Relaxed crystal structures

V12FeSi3 (Pmmm), relaxed in r2SCAN:
{"group": "Pmmm", "cell": {"a": 4.655, "b": 4.663, "c": 9.352}, "sites": [["V", "2m", 0, 0.2527, 0], ["V", "2n", 0, 0.2442, 0.5], ["V", "2s", 0.5, 0, 0.1177], ["V", "2s", 0.5, 0, 0.3702], ["V", "4x", 0.2525, 0.5, 0.2477], ["Fe", "1f", 0.5, 0.5, 0], ["Si", "1h", 0.5, 0.5, 0.5], ["Si", "2q", 0, 0, 0.2506]]}

Zr2CoSi2 (C2/m), relaxed in r2SCAN:
{"group": "C2/m", "cell": {"a": 9.845, "b": 3.911, "c": 9.452, "beta": 118.49}, "sites": [["Zr", "4i", 0.001, 0, 0.1744], ["Zr", "4i", 0.187, 0, 0.6007], ["Co", "4i", 0.2755, 0, 0.127], ["Si", "4i", 0.3548, 0, 0.9303], ["Si", "4i", 0.4876, 0, 0.6232]]}
